Relaxed crystal structures

Ca3CdTe4 (P-43m), relaxed in r2SCAN:
{"group": "P-43m", "cell": {"a": 6.953}, "sites": [["Ca", "3c", 0, 0.5, 0.5], ["Cd", "1a", 0, 0, 0], ["Te", "4e", 0.2387, 0.2387, 0.2387]]}
